Relaxed structures: I-42m Cu2CdGeTe4(110) on R-3m KPrTe2(10-11)

3 cells of Cu2CdGeTe4(110) on 4 of KPrTe2(10-11), with [1-10] along [01-1-1]; the film is strained by +1.0% and −3.3% in the plane and +0.9% along its normal. The learned potential PET-MAD placed the film on the substrate, for up to three pairs of terminations. DFT then relaxed up to 6 Å on each side of the interface, with the rest of the substrate held and the rest of the film rigid, and the same atoms of each slab alone.

The interface (18 Cd, 36 Cu, 18 Ge, 24 K, 24 Pr and 120 Te atoms), relaxed in r2SCAN+rVV10:
240
Lattice="-2.3131 8.2293 0 -16.1915 -8.2293 0 0 0 64" pbc="T T F"
K -13.899 -3.721 6.629
K -6.96 4.508 6.629
Te -11.591 -1.397 7.408
Te -16.17 -1.344 7.381
Te -6.918 -1.344 7.381
Te -4.651 6.832 7.408
Pr -16.215 -7.957 8.615
Pr -9.276 0.272 8.615
Pr -13.862 0.327 8.675
Pr -4.61 0.327 8.675
Te -13.902 -5.79 9.489
Te -11.549 2.383 9.543
Te -6.963 2.439 9.489
Te -2.297 2.383 9.543
K -16.225 -3.302 10.413
K -11.531 -3.318 10.422
K -6.973 -3.302 10.413
K -4.592 4.911 10.422
Te -9.247 -0.868 11.542
Te -2.308 7.361 11.542
Te -13.89 -0.878 11.555
Te -4.638 -0.878 11.555
Pr -13.878 -7.04 12.519
Pr -11.565 1.189 12.519
Pr -6.939 1.189 12.519
Pr -2.313 1.189 12.519
Te -16.192 -5.063 13.547
Te -11.565 -5.063 13.547
Te -9.252 3.166 13.547
Te -4.626 3.166 13.547
K -13.878 -2.601 14.496
K -9.252 -2.601 14.496
K -6.939 5.629 14.496
K -2.313 5.629 14.496
Te -16.192 -0.138 15.444
Te -11.565 -0.138 15.444
Te -6.939 -0.138 15.444
Te -2.313 -0.138 15.444
Pr -16.192 -6.39 16.473
Pr -13.878 1.839 16.473
Pr -9.252 1.839 16.473
Pr -4.626 1.839 16.473
Te -13.878 -4.413 17.501
Te -9.252 -4.413 17.501
Te -6.939 3.817 17.501
Te -2.313 3.817 17.501
K -16.192 -1.95 18.449
K -11.565 -1.95 18.449
K -6.939 -1.95 18.449
K -4.626 6.279 18.449
Te -16.192 -7.717 19.398
Te -13.878 0.512 19.398
Te -9.252 0.512 19.398
Te -4.626 0.512 19.398
Pr -13.878 -5.74 20.426
Pr -11.565 2.489 20.426
Pr -6.939 2.489 20.426
Pr -2.313 2.489 20.426
Te -16.192 -3.763 21.454
Te -11.565 -3.763 21.454
Te -9.252 4.467 21.454
Te -4.626 4.467 21.454
K -13.878 -1.3 22.402
K -9.252 -1.3 22.402
K -4.626 -1.3 22.402
K -2.313 6.929 22.402
Te -16.192 1.162 23.351
Te -11.565 1.162 23.351
Te -6.939 1.162 23.351
Te -2.313 1.162 23.351
Pr -16.192 -5.09 24.379
Pr -11.565 -5.09 24.379
Pr -9.252 3.139 24.379
Pr -4.626 3.139 24.379
Te -9.276 -3.119 25.39
Te -6.948 5.135 25.355
Te -2.325 5.117 25.382
Te -13.846 -3.233 25.776
K -2.385 -0.53 26.237
K -11.481 -0.651 26.375
K -6.925 -0.663 26.412
K -16.28 -0.747 26.458
Te -13.962 1.677 27.103
Te -16.236 -6.422 27.269
Te -9.123 1.775 27.318
Te -4.683 1.889 27.44
Pr -11.454 3.554 28.133
Pr -2.348 3.895 28.247
Pr -6.982 4.021 28.386
Pr -13.966 -4.796 28.666
Te -4.543 6.006 28.987
Te -7.275 -2.528 29.328
Te -16.169 -2.703 29.547
K -13.866 -0.132 29.883
K -4.845 -0.117 30.528
Te -10.984 -5.08 30.579
Te -15.987 -7.281 30.812
Cu -9.312 -3.103 30.941
Cu -5.135 5.179 31.238
Te -11.082 -1.242 31.256
Cu -16.619 -0.863 31.262
Te -6.537 3.137 31.426
Te -9.66 1.273 32.903
Te -3.275 2.176 32.894
Te -14.034 -4.227 32.983
Ge -12.761 -1.949 33.123
Te -14.934 -0.365 33.139
Ge -1.012 0.815 33.087
Cd -11.762 -5.858 33.226
Te -7.973 -3.095 33.155
Te -4.675 6.721 33.196
Ge -8.259 3.441 33.369
Cd -2.779 4.76 33.67
Cd -7.725 -0.424 33.841
Cu -4.518 2.297 35.195
Te -15.799 -7.069 35.269
Cu -15 -4.653 35.288
Cu -9.3 -3.317 35.325
Te -11.251 -1.66 35.263
Cu -16.241 -0.545 35.327
Cu -10.423 0.743 35.3
Te -6.539 3.905 35.301
Cu -5.934 6.362 35.396
Te -16.957 -2.98 35.494
Te -5.468 -0.104 35.453
Te -12.362 2.48 35.471
Te -13.788 -4.474 37.541
Te -8.094 -2.879 37.538
Cd -12.813 -1.854 37.541
Ge -7.026 -0.515 37.544
Te -15.033 -0.135 37.538
Cd -1.248 0.889 37.541
Te -9.162 1.012 37.541
Ge -13.965 2.228 37.544
Te -3.468 2.608 37.538
Cd -8.187 3.632 37.541
Ge -2.4 4.971 37.544
Te -4.536 6.498 37.541
Te -17.018 -2.912 39.611
Te -5.453 -0.168 39.611
Te -12.392 2.575 39.611
Cu -15.117 -4.611 39.725
Cu -9.333 -3.235 39.741
Cu -16.272 -0.492 39.741
Cu -10.491 0.875 39.725
Cu -4.707 2.251 39.741
Cu -5.865 6.362 39.725
Te -15.867 -7.028 39.861
Te -11.241 -1.541 39.861
Te -6.615 3.945 39.861
Te -13.876 -4.25 41.926
Te -8.005 -3.103 41.928
Ge -12.808 -1.887 41.932
Cd -7.03 -0.483 41.928
Te -14.945 -0.36 41.928
Ge -1.243 0.856 41.932
Te -9.25 1.236 41.926
Cd -13.97 2.261 41.928
Te -3.379 2.384 41.928
Ge -8.182 3.599 41.932
Cd -2.404 5.004 41.928
Te -4.624 6.722 41.926
Te -15.862 -7.026 43.999
Te -11.236 -1.54 43.999
Te -6.61 3.946 43.999
Cu -15.116 -4.607 44.129
Cu -9.334 -3.239 44.113
Cu -16.273 -0.496 44.113
Cu -10.49 0.879 44.129
Cu -4.708 2.247 44.113
Cu -5.863 6.365 44.129
Te -17.024 -2.913 44.249
Te -5.459 -0.17 44.249
Te -12.398 2.573 44.249
Te -13.788 -4.474 46.316
Te -8.094 -2.879 46.314
Cd -12.813 -1.854 46.316
Ge -7.026 -0.515 46.32
Te -15.033 -0.135 46.314
Cd -1.248 0.889 46.316
Te -9.162 1.012 46.316
Ge -13.965 2.228 46.32
Te -3.468 2.608 46.314
Cd -8.187 3.632 46.316
Ge -2.4 4.971 46.32
Te -4.536 6.498 46.316
Te -17.018 -2.912 48.387
Te -5.453 -0.168 48.387
Te -12.392 2.575 48.387
Cu -15.117 -4.611 48.501
Cu -9.333 -3.235 48.517
Cu -16.272 -0.492 48.517
Cu -10.491 0.875 48.501
Cu -4.707 2.251 48.517
Cu -5.865 6.362 48.501
Te -15.867 -7.028 48.637
Te -11.241 -1.541 48.637
Te -6.615 3.945 48.637
Te -13.876 -4.25 50.702
Te -8.005 -3.103 50.704
Ge -12.808 -1.887 50.708
Cd -7.03 -0.483 50.704
Te -14.945 -0.36 50.704
Ge -1.243 0.856 50.708
Te -9.25 1.236 50.702
Cd -13.97 2.261 50.704
Te -3.379 2.384 50.704
Ge -8.182 3.599 50.708
Cd -2.404 5.004 50.704
Te -4.624 6.722 50.702
Te -15.805 -7.045 52.732
Te -11.179 -1.559 52.732
Te -6.553 3.928 52.732
Cu -15.186 -4.584 52.862
Cu -3.621 -1.841 52.862
Cu -10.56 0.902 52.862
Cu -9.166 -3.259 53.02
Te -17.075 -2.895 53.043
Cu -16.106 -0.516 53.02
Te -5.51 -0.152 53.043
Cu -4.54 2.227 53.02
Te -12.449 2.591 53.043
Cd -13.309 -1.726 54.495
Cd -1.744 1.017 54.495
Cd -8.683 3.76 54.495
Te -13.743 -4.43 54.974
Te -9.117 1.057 54.974
Te -4.491 6.543 54.974
Ge -6.994 -0.554 55.196
Ge -13.934 2.189 55.196
Ge -2.368 4.933 55.196
Te -8.319 -2.786 55.386
Te -15.258 -0.043 55.386
Te -3.693 2.7 55.386
Cu -15.512 -3.922 56.558
Cu -3.947 -1.179 56.558
Cu -10.886 1.564 56.558
Te -17.395 -2.665 57.367
Te -5.83 0.078 57.367
Te -12.769 2.821 57.367

The strained slab of I-42m Cu2CdGeTe4(110) alone (18 Cd, 36 Cu, 18 Ge and 72 Te atoms), relaxed in r2SCAN+rVV10:
144
Lattice="-2.3131 8.2293 0 -16.1915 -8.2293 0 0 0 40.32" pbc="T T F"
Te -16.231 -6.96 6.913
Te -11.584 -1.433 6.932
Te -6.913 3.615 6.877
Cu -5.746 5.522 7.725
Cu -9.692 -2.651 7.768
Cu -16.629 0.099 7.761
Te -14.065 -4.194 8.991
Te -9.5 1.269 8.997
Te -3.516 2.189 8.967
Ge -12.732 -1.962 9.129
Ge -1.213 0.941 9.131
Ge -8.102 3.458 9.104
Te -7.885 -3.105 9.313
Te -14.857 -0.354 9.342
Te -4.532 6.74 9.408
Cd -12.097 -5.883 9.813
Cd -7.513 -0.404 9.807
Cd -2.766 4.646 9.847
Te -15.889 -7.036 11.289
Cu -14.94 -4.669 11.335
Te -11.254 -1.591 11.293
Cu -10.365 0.802 11.349
Cu -4.564 2.316 11.306
Te -6.627 3.865 11.272
Cu -9.328 -3.247 11.423
Cu -16.32 -0.514 11.44
Cu -5.939 6.293 11.493
Te -16.92 -2.981 11.603
Te -5.412 -0.122 11.586
Te -12.311 2.534 11.596
Te -13.779 -4.483 13.622
Te -8.084 -2.888 13.619
Cd -12.803 -1.863 13.622
Ge -7.016 -0.525 13.625
Te -15.023 -0.144 13.619
Cd -1.238 0.88 13.622
Te -9.152 1.003 13.622
Ge -13.955 2.219 13.625
Te -3.458 2.599 13.619
Cd -8.177 3.623 13.622
Ge -2.39 4.962 13.625
Te -4.526 6.489 13.622
Te -17.009 -2.921 15.692
Te -5.444 -0.177 15.692
Te -12.383 2.566 15.692
Cu -15.107 -4.62 15.806
Cu -9.323 -3.244 15.822
Cu -16.263 -0.501 15.822
Cu -10.481 0.866 15.806
Cu -4.697 2.242 15.822
Cu -5.855 6.353 15.806
Te -15.858 -7.037 15.943
Te -11.232 -1.55 15.943
Te -6.606 3.936 15.943
Te -13.867 -4.259 18.007
Te -7.996 -3.112 18.009
Ge -12.799 -1.896 18.013
Cd -7.021 -0.492 18.01
Te -14.935 -0.369 18.009
Ge -1.233 0.847 18.013
Te -9.241 1.227 18.007
Cd -13.96 2.252 18.01
Te -3.37 2.374 18.009
Ge -8.173 3.59 18.013
Cd -2.395 4.995 18.01
Te -4.615 6.713 18.007
Te -15.852 -7.035 20.08
Te -11.226 -1.549 20.08
Te -6.6 3.937 20.08
Cu -15.106 -4.616 20.21
Cu -9.325 -3.248 20.194
Cu -16.264 -0.505 20.194
Cu -10.48 0.87 20.21
Cu -4.699 2.238 20.194
Cu -5.854 6.356 20.21
Te -17.014 -2.922 20.33
Te -5.449 -0.179 20.33
Te -12.388 2.564 20.33
Te -13.779 -4.483 22.397
Te -8.084 -2.888 22.395
Cd -12.803 -1.863 22.398
Ge -7.016 -0.525 22.401
Te -15.023 -0.144 22.395
Cd -1.238 0.88 22.398
Te -9.152 1.003 22.397
Ge -13.955 2.219 22.401
Te -3.458 2.599 22.395
Cd -8.177 3.623 22.398
Ge -2.39 4.962 22.401
Te -4.526 6.489 22.397
Te -17.009 -2.921 24.468
Te -5.444 -0.177 24.468
Te -12.383 2.566 24.468
Cu -15.107 -4.62 24.582
Cu -9.323 -3.244 24.598
Cu -16.263 -0.501 24.598
Cu -10.481 0.866 24.582
Cu -4.697 2.242 24.598
Cu -5.855 6.353 24.582
Te -15.858 -7.037 24.718
Te -11.232 -1.55 24.718
Te -6.606 3.936 24.718
Te -13.867 -4.259 26.783
Te -7.996 -3.112 26.785
Ge -12.799 -1.896 26.789
Cd -7.021 -0.492 26.785
Te -14.935 -0.369 26.785
Ge -1.233 0.847 26.789
Te -9.241 1.227 26.783
Cd -13.96 2.252 26.785
Te -3.37 2.374 26.785
Ge -8.173 3.59 26.789
Cd -2.395 4.995 26.785
Te -4.615 6.713 26.783
Te -15.795 -7.054 28.813
Te -11.169 -1.568 28.813
Te -6.543 3.919 28.813
Cu -15.177 -4.593 28.943
Cu -10.55 0.893 28.943
Cu -5.924 6.379 28.943
Cu -9.157 -3.268 29.101
Te -17.066 -2.904 29.124
Cu -16.096 -0.525 29.101
Te -5.5 -0.161 29.124
Cu -4.531 2.218 29.101
Te -12.439 2.582 29.124
Cd -13.3 -1.735 30.576
Cd -1.734 1.008 30.576
Cd -8.674 3.751 30.576
Te -13.734 -4.439 31.055
Te -9.108 1.048 31.055
Te -4.481 6.534 31.055
Ge -6.985 -0.563 31.277
Ge -13.924 2.18 31.277
Ge -2.359 4.923 31.277
Te -8.309 -2.795 31.468
Te -15.248 -0.052 31.468
Te -3.683 2.691 31.468
Cu -15.503 -3.931 32.639
Cu -3.937 -1.188 32.639
Cu -10.877 1.555 32.639
Te -17.386 -2.674 33.448
Te -5.821 0.069 33.448
Te -12.76 2.812 33.448
